Relaxed point defects in TaMg2Ag3O6 (P6322)

Each is one defect in a periodic cell, named by the atoms that it adds and removes. Nearby atoms may have rearranged, and its site needn't be the most stable one. Unless it was free, the lattice is the bulk crystal's, which may come from another functional.

One O vacancy (Ag24Mg16O47Ta8, charge +2), loosely relaxed in r2SCAN:
95
Lattice="10.692 0 0 5.346 9.2595 0 0 0 12.4697" pbc="T T T"
Ag 9.812 1.597 0.005
Ag 7.143 3.129 0.005
Ag 12.411 3.121 0.006
Ag 9.745 4.565 0.017
Ag 12.413 6.167 0.008
O 4.503 1.586 2.064
O 9.899 1.687 2.101
O 7.054 3.148 2.094
O 12.301 3.079 2.103
O 4.457 4.561 2.062
O 7.195 6.181 2.087
O 12.46 6.267 2.098
O 9.764 7.669 2.089
O 15.089 7.702 2.061
O 7.179 9.172 2.073
O 12.531 9.222 2.06
Mg 5.378 0.018 3.102
Mg 2.748 1.479 3.069
Mg 8.011 1.578 3.07
Ta 5.303 3.083 3.107
Mg 13.34 4.656 3.072
Mg 5.318 6.157 3.1
Ta 8.032 7.701 3.104
Ta 13.392 7.753 3.104
Mg 5.367 9.164 3.07
Mg 7.849 4.647 3.286
Mg 10.764 6.331 3.29
Ta 10.821 2.865 3.357
O 9.014 3.188 4.039
O 11.451 4.59 4.043
O 6.209 1.642 4.134
O 3.576 3.072 4.11
O 8.915 6.162 4.101
O 14.184 6.247 4.133
O 6.34 7.668 4.135
O 8.906 9.146 4.138
O 14.269 9.241 4.108
O 0.945 1.444 4.232
O 6.093 4.568 4.19
O 11.712 7.817 4.19
Ag 8.933 0.011 6.22
Ag 6.242 1.562 6.231
Ag 3.544 3.085 6.222
Ag 8.914 3.135 6.198
Ag 11.565 4.645 6.198
Ag 8.913 6.173 6.217
Ag 14.241 6.175 6.23
Ag 6.24 7.694 6.235
Ag 8.944 9.243 6.239
Ag 0.915 1.48 6.331
Ag 6.191 4.627 6.27
Ag 11.615 7.776 6.27
O 3.524 0.077 8.319
O 8.885 0.07 8.31
O 6.306 1.554 8.317
O 3.515 3.021 8.311
O 8.867 3.017 8.286
O 6.209 4.69 8.331
O 11.563 4.702 8.287
O 3.641 6.174 8.313
O 8.978 6.193 8.294
O 6.198 7.658 8.319
O 11.551 7.664 8.325
O 0.946 1.552 8.372
Ta 8.019 1.543 9.334
Mg 10.69 3.095 9.345
Mg 8.024 4.633 9.334
Mg 13.366 4.635 9.345
Ta 5.348 6.178 9.349
Ta 10.687 6.167 9.335
Mg 8.02 7.721 9.349
Mg 10.691 0.005 9.374
Ta 2.684 1.551 9.37
Mg 5.351 3.092 9.356
Mg 13.364 7.716 9.353
Mg 10.694 9.258 9.354
O 9.834 4.685 10.332
O 1.824 0.06 10.39
O 7.166 0.064 10.376
O 4.393 1.546 10.387
O 9.716 1.555 10.403
O 1.822 3.039 10.405
O 7.184 3.027 10.399
O 4.489 4.694 10.381
O 7.06 6.17 10.392
O 12.385 6.16 10.397
O 9.837 7.642 10.39
O 4.489 7.658 10.382
Ag 7.132 0.007 12.443
Ag 4.477 1.536 12.449
Ag 4.439 4.631 12.447
Ag 15.142 7.711 12.444
Ag 7.163 6.132 12.467
Ag 9.813 7.661 12.467
Ag 7.135 9.246 12.452

One Ag vacancy (Ag23Mg16O48Ta8, charge -1), loosely relaxed in r2SCAN:
95
Lattice="10.692 0 0 5.346 9.2595 0 0 0 12.4697" pbc="T T T"
Ag 4.457 1.531 -0.001
Ag 9.802 1.539 0
Ag 1.783 3.088 0.003
Ag 7.126 3.092 -0.001
Ag 4.448 4.628 -0.001
O 4.497 1.607 2.081
O 9.836 1.612 2.082
O 7.056 3.097 2.089
O 12.401 3.094 2.088
O 4.484 4.569 2.087
O 9.833 4.572 2.085
O 7.159 6.228 2.076
O 12.508 6.237 2.085
O 9.742 7.72 2.078
O 15.073 7.715 2.075
O 7.162 9.207 2.103
O 12.507 9.202 2.084
Ta 7.985 7.779 3.035
Mg 0.013 0 3.097
Mg 2.666 1.531 3.103
Mg 8.021 1.549 3.116
Ta 5.341 3.087 3.116
Ta 10.69 3.09 3.112
Mg 13.36 4.629 3.121
Mg 8.019 4.659 3.135
Mg 5.351 6.175 3.121
Mg 10.667 6.186 3.135
Ta 13.367 7.718 3.109
Mg 10.69 9.258 3.124
O 6.205 1.606 4.144
O 8.979 3.096 4.148
O 11.545 4.575 4.145
O 8.865 6.249 4.148
O 14.214 6.235 4.146
O 6.3 7.707 4.145
O 14.229 9.2 4.142
O 11.535 1.619 4.156
O 3.634 3.084 4.156
O 6.193 4.564 4.153
O 11.667 7.726 4.152
O 8.892 9.195 4.153
Ag 0.899 1.549 6.244
Ag 6.238 1.537 6.229
Ag 8.907 3.098 6.233
Ag 6.24 4.628 6.237
Ag 11.587 4.629 6.229
Ag 3.565 6.162 6.232
Ag 8.906 6.183 6.217
Ag 6.244 7.711 6.222
Ag 11.583 7.721 6.235
Ag 8.931 9.258 6.233
Ag 14.277 9.258 6.232
Ag 3.558 3.075 6.254
O 3.55 0.061 8.312
O 8.889 0.059 8.322
O 6.322 1.535 8.313
O 0.956 1.555 8.32
O 3.517 3.004 8.326
O 8.871 3.024 8.319
O 6.201 4.684 8.321
O 11.542 4.693 8.313
O 3.636 6.164 8.318
O 8.981 6.177 8.314
O 6.191 7.639 8.31
O 11.552 7.651 8.32
Mg 5.324 3.07 9.331
Mg 10.698 3.082 9.346
Mg 2.676 4.601 9.33
Mg 8.017 4.626 9.347
Mg 13.37 7.707 9.349
Mg 10.692 9.258 9.341
Ta 2.636 1.47 9.436
Ta 8.024 1.539 9.355
Ta 5.348 6.167 9.355
Ta 10.69 6.171 9.35
Mg 8.014 7.728 9.362
Mg 5.368 9.255 9.372
O 1.822 0.047 10.369
O 7.166 0.054 10.378
O 4.398 1.534 10.389
O 9.728 1.54 10.389
O 1.816 3.028 10.392
O 7.161 3.019 10.381
O 4.49 4.685 10.382
O 9.834 4.688 10.379
O 7.057 6.159 10.381
O 12.405 6.159 10.377
O 4.491 7.647 10.383
O 9.845 7.649 10.386
Ag 7.123 0 12.466
Ag 9.795 4.632 12.468
Ag 7.128 6.168 12.465
Ag 12.476 6.164 12.465
Ag 9.802 7.725 12.467
Ag 15.146 7.718 12.463

One Ta vacancy (Ag24Mg16O48Ta7, charge -5), loosely relaxed in r2SCAN:
95
Lattice="10.692 0 0 5.346 9.2595 0 0 0 12.4697" pbc="T T T"
Ag 1.752 0.04 0.012
Ag 7.145 0.023 0.024
Ag 4.426 1.546 0.024
Ag 7.178 3.093 0.011
Ag 4.413 4.616 0.023
Ag 7.165 6.139 0.022
Ag 12.458 6.122 0.01
Ag 9.811 7.688 0.025
Ag 15.157 7.763 0.023
O 9.677 1.31 1.935
O 2.05 3.09 1.934
O 9.665 4.856 1.934
O 4.537 1.582 2.087
O 7.034 3.085 2.068
O 4.534 4.585 2.088
O 7.129 6.259 2.087
O 12.526 6.254 2.068
O 15.074 7.669 2.087
O 9.73 7.759 2.088
O 7.179 9.175 2.068
O 12.474 9.171 2.087
Mg 10.695 0.134 3.116
Mg 2.552 1.614 3.116
Mg 8.146 1.613 3.115
Ta 5.348 3.085 3.116
Mg 8.139 4.559 3.116
Mg 13.249 4.56 3.116
Mg 10.693 6.029 3.114
Mg 5.348 6.171 3.115
Ta 8.021 7.714 3.115
Ta 13.368 7.714 3.115
Mg 10.695 9.258 3.116
O 6.16 1.583 4.146
O 6.162 4.587 4.143
O 14.259 6.258 4.142
O 6.314 7.671 4.143
O 11.661 7.763 4.145
O 8.915 9.17 4.145
O 3.662 3.088 4.163
O 8.862 6.253 4.163
O 14.211 9.175 4.162
O 1.024 1.308 4.298
O 8.647 3.089 4.297
O 11.721 4.857 4.297
Ag 3.548 0.019 6.207
Ag 8.942 0.038 6.22
Ag 0.905 1.525 6.235
Ag 6.267 1.544 6.208
Ag 3.514 3.096 6.22
Ag 8.887 3.086 6.234
Ag 6.284 4.614 6.208
Ag 11.595 4.648 6.234
Ag 8.931 6.123 6.219
Ag 14.226 6.142 6.206
Ag 11.574 7.687 6.208
Ag 6.229 7.764 6.207
O 3.531 0.062 8.322
O 8.874 0.054 8.329
O 0.956 1.548 8.34
O 6.308 1.54 8.325
O 3.534 3.029 8.331
O 8.88 3.029 8.339
O 6.204 4.691 8.324
O 11.547 4.683 8.339
O 3.635 6.173 8.324
O 8.976 6.177 8.329
O 6.201 7.656 8.324
O 11.543 7.656 8.324
Mg 0.001 0 9.35
Ta 5.346 6.173 9.35
Mg 5.346 -0.001 9.351
Ta 2.664 1.548 9.351
Ta 8.029 1.548 9.351
Mg 5.346 3.082 9.35
Mg 10.692 3.086 9.35
Mg 2.673 4.629 9.35
Mg 8.02 4.629 9.35
Ta 10.693 6.161 9.35
Mg 8.023 7.717 9.35
Mg 13.362 7.718 9.351
O 1.819 0.054 10.371
O 7.162 0.062 10.378
O 4.384 1.538 10.377
O 9.737 1.545 10.362
O 1.811 3.028 10.362
O 7.157 3.028 10.371
O 4.491 4.691 10.376
O 9.838 4.682 10.361
O 7.058 6.17 10.376
O 12.41 6.175 10.37
O 4.493 7.656 10.376
O 9.84 7.655 10.379
Ag 9.791 1.519 12.466
Ag 1.806 3.087 12.466
Ag 9.793 4.646 12.465

One interstitial O atom (Ag24Mg16O49Ta8, charge -2), relaxed in r2SCAN:
97
Lattice="10.692 0 0 5.346 9.2595 0 0 0 12.4697" pbc="T T T"
Ag 7.093 0.049 0.007
Ag 9.842 1.524 0.01
Ag 1.834 3.095 0.01
Ag 9.843 4.646 0.028
Ag 7.108 6.121 0.009
Ag 12.443 6.203 0.029
Ag 9.787 7.674 0.029
Ag 15.141 7.767 0.012
Ag 7.084 9.237 0.01
O 5.344 3.083 0.697
O 9.868 1.593 2.108
O 12.405 3.091 2.09
O 9.865 4.586 2.12
O 7.164 6.23 2.089
O 12.479 6.253 2.123
O 9.727 7.682 2.122
O 15.068 7.753 2.11
O 7.134 9.176 2.107
O 12.504 9.197 2.086
O 4.365 1.389 2.173
O 7.304 3.09 2.17
O 4.363 4.784 2.165
Ta 5.344 3.087 2.657
Ta 10.706 3.088 3.099
Ta 8.008 7.704 3.099
Ta 13.356 7.732 3.103
Mg 5.331 0.01 3.201
Mg 10.689 0.001 3.161
Mg 2.685 1.538 3.197
Mg 8.017 1.561 3.195
Mg 2.686 4.639 3.199
Mg 8.015 4.615 3.202
Mg 5.33 6.165 3.195
Mg 10.691 6.175 3.179
O 6.176 1.648 4.047
O 3.684 3.089 4.047
O 6.174 4.527 4.049
O 11.565 1.601 4.167
O 9.071 3.091 4.22
O 11.569 4.568 4.177
O 8.858 6.215 4.176
O 14.174 6.311 4.219
O 6.291 7.703 4.167
O 11.642 7.741 4.179
O 8.825 9.12 4.22
O 14.212 9.22 4.169
Ag 6.214 1.597 6.129
Ag 3.617 3.084 6.129
Ag 6.201 4.587 6.13
Ag 8.903 0.013 6.243
Ag 0.903 1.544 6.24
Ag 6.228 7.708 6.241
Ag 8.934 3.091 6.266
Ag 11.606 4.623 6.251
Ag 8.893 6.156 6.251
Ag 14.242 6.196 6.266
Ag 11.574 7.745 6.253
Ag 8.896 9.236 6.267
O 3.519 0.034 8.327
O 8.875 0.066 8.319
O 0.963 1.543 8.318
O 6.329 1.544 8.265
O 3.512 3.011 8.266
O 8.901 3.035 8.327
O 6.193 4.714 8.265
O 11.548 4.698 8.333
O 3.614 6.198 8.328
O 8.984 6.173 8.334
O 6.196 7.658 8.318
O 11.541 7.656 8.335
Mg 5.342 0.001 9.323
Mg 10.692 0.002 9.337
Mg 5.345 3.089 9.324
Mg 8.021 4.629 9.323
Mg 13.365 4.635 9.324
Ta 2.688 1.551 9.354
Ta 8.006 1.556 9.353
Mg 10.698 3.08 9.355
Ta 5.343 6.16 9.354
Ta 10.691 6.174 9.38
Mg 8.008 7.717 9.356
Mg 13.368 7.728 9.358
O 4.388 1.521 10.325
O 7.18 3.043 10.326
O 4.469 4.7 10.327
O 1.805 0.062 10.377
O 7.153 0.075 10.379
O 9.736 1.535 10.376
O 1.831 3.03 10.381
O 9.845 4.689 10.393
O 7.053 6.159 10.379
O 12.401 6.182 10.393
O 4.496 7.668 10.378
O 9.829 7.651 10.395
Ag 4.303 1.256 12.468
Ag 7.449 3.105 12.467
Ag 4.285 4.904 12.467

One interstitial Ag atom (Ag25Mg16O48Ta8, charge +1), loosely relaxed in r2SCAN:
97
Lattice="10.692 0 0 5.346 9.2595 0 0 0 12.4697" pbc="T T T"
Ag 7.29 3.114 0.012
Ag 9.672 4.753 0.012
Ag 7.071 5.987 0.013
Ag 12.416 6.368 0.001
Ag 15.015 7.583 0.004
Ag 12.652 9.233 0.001
Ag 2.631 1.546 0.662
O 4.54 1.594 2.079
O 9.865 1.61 2.075
O 7.078 3.088 2.085
O 12.392 3.122 2.097
O 4.488 4.538 2.076
O 9.825 4.573 2.088
O 7.163 6.208 2.086
O 12.501 6.247 2.079
O 9.71 7.726 2.075
O 15.066 7.694 2.08
O 7.131 9.151 2.082
O 12.531 9.194 2.077
Mg 8.03 1.536 3.112
Ta 5.37 3.085 3.13
Ta 10.677 3.098 3.136
Mg 2.675 4.632 3.116
Mg 8.019 4.624 3.134
Mg 5.339 6.161 3.112
Mg 10.69 6.18 3.111
Ta 8.011 7.69 3.131
Ta 13.364 7.713 3.147
Mg 10.696 9.253 3.111
Mg 16.032 9.251 3.113
Mg 2.671 1.544 3.372
O 6.209 1.597 4.149
O 14.217 6.222 4.148
O 11.648 7.723 4.147
O 14.228 9.196 4.147
O 11.525 1.602 4.174
O 3.655 3.099 4.172
O 8.979 3.086 4.156
O 6.205 4.565 4.153
O 11.545 4.574 4.151
O 8.875 6.226 4.152
O 6.302 7.707 4.151
O 8.879 9.175 4.168
Ag 6.246 1.534 6.236
Ag 8.905 3.092 6.245
Ag 6.245 4.626 6.242
Ag 11.586 4.635 6.238
Ag 3.56 6.161 6.237
Ag 8.909 6.163 6.241
Ag 6.228 7.713 6.238
Ag 11.578 7.725 6.236
Ag 14.267 9.256 6.236
Ag 11.571 1.538 6.262
Ag 3.574 3.096 6.262
Ag 8.919 9.244 6.258
O 3.529 0.067 8.326
O 8.884 0.056 8.322
O 0.97 1.54 8.33
O 6.331 1.541 8.323
O 3.525 3.017 8.331
O 8.88 3.03 8.329
O 6.205 4.68 8.327
O 11.54 4.705 8.323
O 3.629 6.165 8.324
O 8.972 6.174 8.326
O 6.189 7.636 8.323
O 11.545 7.662 8.322
Mg 5.349 0.002 9.339
Ta 8.037 1.541 9.345
Mg 5.35 3.078 9.341
Mg 10.697 3.087 9.343
Mg 13.361 4.626 9.339
Ta 5.339 6.155 9.345
Ta 10.684 6.184 9.344
Mg 8.016 7.715 9.338
Mg 13.366 7.714 9.349
Mg 5.351 9.252 9.339
Ta 2.674 1.54 9.387
Mg 8.02 4.627 9.358
O 1.813 0.039 10.367
O 7.18 0.061 10.397
O 4.406 1.539 10.371
O 9.744 1.535 10.391
O 1.811 3.036 10.37
O 7.182 3.018 10.403
O 4.484 4.678 10.391
O 9.834 4.705 10.4
O 7.046 6.155 10.401
O 12.393 6.181 10.396
O 4.487 7.637 10.4
O 9.834 7.663 10.391
Ag 5.067 1.526 12.376
Ag 12.162 3.678 12.366
Ag 6.803 8.681 12.362
Ag 9.895 1.536 12.464
Ag 4.412 4.552 12.465
Ag 9.755 7.79 12.463

One interstitial Mg atom (Ag24Mg17O48Ta8, charge +2), relaxed in r2SCAN:
97
Lattice="10.692 0 0 5.346 9.2595 0 0 0 12.4697" pbc="T T T"
Mg 2.674 1.542 1.314
O 4.459 1.601 2.066
O 9.872 1.61 2.058
O 7.055 3.083 2.062
O 12.421 3.053 2.072
O 4.477 4.532 2.058
O 9.836 4.566 2.062
O 7.162 6.233 2.062
O 12.509 6.229 2.056
O 9.701 7.744 2.057
O 15.074 7.715 2.053
O 7.176 9.228 2.067
O 12.505 9.196 2.054
Mg 10.682 0.001 3.099
Mg 8.011 1.521 3.089
Ta 5.384 3.12 3.121
Ta 10.638 3.103 3.122
Mg 2.677 4.634 3.098
Mg 8.017 4.628 3.088
Mg 5.33 6.186 3.087
Mg 10.71 6.176 3.09
Ta 8.026 7.663 3.121
Ta 13.364 7.714 3.106
Mg 10.692 9.251 3.097
Mg 2.666 1.544 3.965
O 6.175 1.603 4.119
O 8.957 3.089 4.124
O 11.559 4.546 4.119
O 6.213 4.584 4.122
O 8.88 6.214 4.122
O 14.223 6.237 4.123
O 6.317 7.739 4.117
O 11.651 7.71 4.12
O 14.211 9.198 4.122
O 11.449 1.605 4.222
O 3.682 3.163 4.22
O 8.913 9.118 4.219
Ag 6.231 1.529 6.219
Ag 8.879 3.094 6.223
Ag 6.262 4.647 6.221
Ag 11.597 4.623 6.218
Ag 8.919 6.137 6.222
Ag 14.258 6.185 6.213
Ag 6.23 7.726 6.217
Ag 11.596 7.707 6.212
Ag 14.241 9.247 6.213
Ag 11.471 1.541 6.311
Ag 3.622 3.179 6.31
Ag 8.964 9.159 6.308
O 3.53 0.06 8.349
O 8.881 0.057 8.297
O 6.313 1.538 8.306
O 8.878 3.024 8.305
O 6.206 4.682 8.303
O 11.549 4.689 8.303
O 3.634 6.164 8.299
O 8.978 6.17 8.304
O 6.199 7.648 8.304
O 11.545 7.655 8.298
O 0.967 1.538 8.351
O 3.526 3.019 8.351
Ta 8.027 1.536 9.321
Mg 5.356 3.083 9.343
Mg 10.688 3.087 9.343
Mg 8.022 4.624 9.341
Mg 13.365 4.632 9.343
Ta 5.344 6.163 9.32
Ta 10.693 6.173 9.32
Mg 8.019 7.703 9.341
Mg 13.367 7.711 9.334
Mg 5.343 9.248 9.341
Mg 10.702 9.253 9.34
Ta 2.674 1.538 9.378
O 1.814 0.041 10.379
O 7.174 0.058 10.375
O 4.402 1.536 10.379
O 9.728 1.532 10.376
O 1.812 3.033 10.382
O 7.175 3.017 10.378
O 4.493 4.691 10.376
O 9.838 4.695 10.375
O 7.052 6.159 10.375
O 12.399 6.172 10.374
O 4.492 7.642 10.376
O 9.844 7.647 10.376
Ag 4.868 1.538 12.387
Ag 9.836 1.527 12.444
Ag 7.225 3.113 12.447
Ag 12.263 3.44 12.39
Ag 4.431 4.6 12.444
Ag 9.727 4.701 12.447
Ag 7.101 6.071 12.446
Ag 12.453 6.266 12.445
Ag 15.071 7.647 12.444
Ag 9.789 7.752 12.443
Ag 6.922 8.901 12.388
Ag 12.572 9.225 12.445

Ag in place of one Mg atom (Ag25Mg15O48Ta8, charge -1), loosely relaxed in r2SCAN:
96
Lattice="10.692 0 0 5.346 9.2595 0 0 0 12.4697" pbc="T T T"
Ag 1.785 0.001 -0.001
Ag 9.784 1.483 0.039
Ag 1.84 3.097 0.037
Ag 7.129 3.085 0
Ag 9.765 4.674 0.04
O 4.495 1.602 2.077
O 9.838 1.599 2.097
O 7.058 3.085 2.087
O 12.407 3.087 2.098
O 4.49 4.567 2.083
O 9.835 4.568 2.099
O 7.168 6.231 2.082
O 12.511 6.232 2.085
O 9.731 7.717 2.077
O 15.078 7.716 2.083
O 7.165 9.196 2.085
O 12.508 9.195 2.076
Mg 2.677 1.54 3.115
Mg 8.016 1.54 3.115
Ta 5.346 3.082 3.114
Ta 10.693 3.085 3.118
Mg 2.678 4.631 3.115
Mg 8.016 4.631 3.115
Mg 5.348 6.172 3.112
Mg 10.693 6.177 3.115
Ta 8.023 7.716 3.114
Ta 13.364 7.718 3.113
Mg 5.347 9.255 3.113
Mg 10.693 9.258 3.114
O 11.548 1.599 4.132
O 3.636 3.087 4.141
O 8.978 3.089 4.133
O 6.202 4.567 4.142
O 11.551 4.569 4.132
O 8.875 6.233 4.143
O 14.22 6.234 4.14
O 6.309 7.718 4.141
O 11.658 7.719 4.149
O 8.876 9.194 4.149
O 14.221 9.198 4.141
O 6.198 1.603 4.15
Ag 0.914 1.487 6.189
Ag 3.564 3.087 6.226
Ag 8.856 3.097 6.192
Ag 6.236 4.624 6.233
Ag 11.621 4.67 6.191
Ag 3.568 6.174 6.231
Ag 8.914 6.169 6.227
Ag 6.242 7.715 6.232
Ag 8.928 9.254 6.25
Ag 14.259 9.258 6.226
Ag 6.23 1.528 6.251
Ag 11.58 7.729 6.25
O 1.098 1.303 8.208
O 8.611 3.029 8.215
O 11.683 4.918 8.214
O 3.579 0.046 8.328
O 8.89 0.069 8.299
O 6.279 1.512 8.331
O 3.516 3.029 8.3
O 6.178 4.686 8.312
O 3.648 6.196 8.311
O 8.984 6.162 8.302
O 6.219 7.63 8.31
O 11.539 7.696 8.329
Ta 2.679 1.537 9.345
Ta 8.019 1.539 9.346
Mg 5.348 3.064 9.347
Mg 2.701 4.641 9.345
Mg 7.996 4.643 9.349
Ta 5.348 6.171 9.345
Ta 10.694 6.178 9.347
Mg 8.037 7.726 9.346
Mg 13.35 7.724 9.348
Mg 5.351 9.224 9.345
Mg 10.697 9.257 9.347
Ag 10.695 3.081 9.358
O 7.126 0.047 10.365
O 1.812 0.065 10.396
O 4.42 1.509 10.365
O 7.178 3.028 10.396
O 4.522 4.686 10.382
O 7.048 6.194 10.382
O 12.406 6.154 10.393
O 4.478 7.631 10.382
O 9.851 7.696 10.368
O 9.602 1.298 10.486
O 2.088 3.026 10.486
O 9.699 4.926 10.486
Ag 4.467 1.529 12.445
Ag 9.807 7.731 12.446
Ag 12.461 9.256 12.445
Ag 4.462 4.628 12.462
Ag 7.13 6.176 12.461
Ag 12.477 6.168 12.468
Ag 15.144 7.713 12.46

Ag in place of one Ta atom (Ag25Mg16O48Ta7, charge -4), relaxed in r2SCAN:
96
Lattice="10.692 0 0 5.346 9.2595 0 0 0 12.4697" pbc="T T T"
Ag 7.137 0.01 0.018
Ag 4.438 1.543 0.011
Ag 7.157 3.09 0.001
Ag 4.424 4.618 0.015
Ag 12.467 6.136 0.004
Ag 7.146 6.153 0.017
Ag 9.805 7.706 0.019
Ag 15.154 7.749 0.017
O 9.69 1.335 1.969
O 2.009 3.085 1.968
O 9.675 4.835 1.969
O 4.525 1.582 2.087
O 7.029 3.081 2.062
O 4.521 4.58 2.088
O 7.133 6.249 2.089
O 12.527 6.255 2.065
O 9.731 7.749 2.09
O 15.075 7.675 2.093
O 7.18 9.164 2.058
O 12.479 9.173 2.09
Mg 10.693 0.05 3.114
Mg 2.621 1.569 3.111
Mg 8.074 1.569 3.116
Ta 5.346 3.082 3.114
Ag 10.69 3.08 3.115
Mg 8.068 4.597 3.116
Mg 13.313 4.595 3.115
Mg 10.691 6.108 3.117
Mg 5.345 6.167 3.116
Ta 8.019 7.712 3.116
Ta 13.365 7.711 3.119
Mg 10.693 9.256 3.116
O 6.168 1.584 4.142
O 6.169 4.579 4.139
O 14.25 6.248 4.143
O 6.31 7.675 4.142
O 11.656 7.751 4.145
O 8.908 9.174 4.142
O 3.663 3.084 4.164
O 8.856 6.256 4.172
O 14.206 9.168 4.17
O 1.012 1.324 4.26
O 8.681 3.087 4.261
O 11.7 4.823 4.261
Ag 3.56 0.005 6.212
Ag 8.93 0.02 6.23
Ag 0.922 1.49 6.232
Ag 6.254 1.543 6.215
Ag 3.535 3.095 6.225
Ag 8.844 3.085 6.238
Ag 6.274 4.614 6.216
Ag 11.617 4.682 6.238
Ag 8.925 6.134 6.233
Ag 14.237 6.149 6.215
Ag 6.232 7.737 6.214
Ag 11.576 7.7 6.219
O 3.535 0.06 8.317
O 8.875 0.054 8.328
O 0.958 1.546 8.329
O 6.31 1.54 8.325
O 3.536 3.032 8.325
O 8.88 3.03 8.338
O 6.208 4.693 8.328
O 11.548 4.689 8.337
O 3.637 6.174 8.325
O 8.981 6.176 8.333
O 6.206 7.655 8.321
O 11.544 7.657 8.329
Mg 0.003 -0.001 9.346
Ta 2.67 1.548 9.342
Mg 5.349 3.084 9.348
Mg 10.694 3.085 9.349
Mg 2.675 4.629 9.349
Mg 8.023 7.717 9.35
Mg 5.348 0 9.351
Ta 8.027 1.546 9.351
Mg 8.021 4.63 9.354
Ta 5.348 6.172 9.351
Ta 10.695 6.166 9.357
Mg 13.365 7.718 9.352
O 1.822 0.058 10.367
O 7.164 0.062 10.379
O 4.385 1.538 10.369
O 9.739 1.542 10.363
O 1.817 3.026 10.361
O 7.16 3.027 10.373
O 4.493 4.689 10.374
O 9.84 4.683 10.369
O 7.061 6.175 10.379
O 12.413 6.173 10.374
O 4.497 7.657 10.375
O 9.84 7.659 10.382
Ag 1.762 0.027 12.466
Ag 9.771 1.482 12.462
Ag 1.847 3.086 12.461
Ag 9.771 4.677 12.466

Mg in place of one Ag atom (Ag23Mg17O48Ta8, charge +1), relaxed in r2SCAN:
96
Lattice="10.692 0 0 5.346 9.2595 0 0 0 12.4697" pbc="T T T"
Mg 1.754 0.004 -0.001
Ag 4.482 1.548 0.006
Ag 9.769 1.552 0.001
Ag 7.124 3.082 -0.001
Ag 12.471 3.115 0.008
Ag 4.451 4.626 0
O 7.178 9.177 1.931
O 4.491 1.605 2.073
O 9.847 1.604 2.066
O 7.05 3.082 2.079
O 12.398 3.079 2.074
O 4.489 4.559 2.08
O 9.841 4.555 2.079
O 7.165 6.233 2.056
O 12.518 6.233 2.075
O 9.73 7.718 2.057
O 15.073 7.72 2.062
O 12.509 9.192 2.077
Mg 0 0 3.085
Mg 5.344 0.001 3.102
Mg 2.67 1.541 3.089
Mg 8.016 1.538 3.106
Ta 5.345 3.088 3.131
Ta 10.69 3.087 3.137
Mg 2.676 4.627 3.109
Mg 8.018 4.625 3.097
Mg 5.344 6.174 3.096
Mg 10.693 6.17 3.097
Ta 8.019 7.715 3.101
Ta 13.36 7.716 3.125
O 6.194 1.599 4.148
O 11.552 1.586 4.135
O 8.98 3.083 4.146
O 6.206 4.574 4.141
O 11.551 4.564 4.146
O 8.865 6.243 4.124
O 14.223 6.236 4.142
O 6.316 7.739 4.115
O 11.648 7.718 4.141
O 8.852 9.198 4.121
O 14.227 9.195 4.141
O 3.633 3.084 4.152
Ag 0.891 1.521 6.242
Ag 6.231 1.533 6.236
Ag 3.558 3.083 6.247
Ag 8.906 3.085 6.237
Ag 6.245 4.63 6.228
Ag 11.591 4.621 6.236
Ag 3.566 6.168 6.229
Ag 8.905 6.171 6.221
Ag 6.235 7.731 6.226
Ag 11.577 7.72 6.23
Ag 8.902 9.256 6.233
Ag 14.262 9.256 6.232
O 3.506 0.055 8.345
O 8.881 0.058 8.323
O 6.3 1.536 8.325
O 3.519 3.01 8.344
O 8.876 3.018 8.324
O 6.205 4.688 8.318
O 11.553 4.677 8.323
O 3.635 6.172 8.321
O 8.979 6.172 8.315
O 6.206 7.668 8.334
O 11.54 7.653 8.317
O 0.969 1.516 8.354
Ta 8.014 1.535 9.34
Ta 5.345 6.164 9.33
Ta 10.691 6.163 9.334
Ta 2.672 1.537 9.365
Mg 5.348 3.08 9.369
Mg 10.69 3.078 9.37
Mg 2.672 4.626 9.369
Mg 8.022 4.624 9.358
Mg 8.016 7.71 9.378
Mg 13.362 7.713 9.359
Mg 5.346 9.251 9.383
Mg 10.69 9.25 9.364
O 7.165 0.059 10.388
O 4.383 1.531 10.411
O 9.725 1.531 10.403
O 1.817 3.018 10.413
O 7.169 3.018 10.39
O 4.496 4.696 10.389
O 9.837 4.692 10.385
O 7.053 6.169 10.393
O 12.397 6.168 10.386
O 4.5 7.648 10.401
O 9.838 7.645 10.393
O 1.832 0.075 10.536
Ag 9.797 4.629 12.467
Ag 7.124 6.135 12.46
Ag 12.478 6.17 12.465
Ag 9.83 7.702 12.461
Ag 15.117 7.7 12.465
Ag 12.471 9.258 12.468
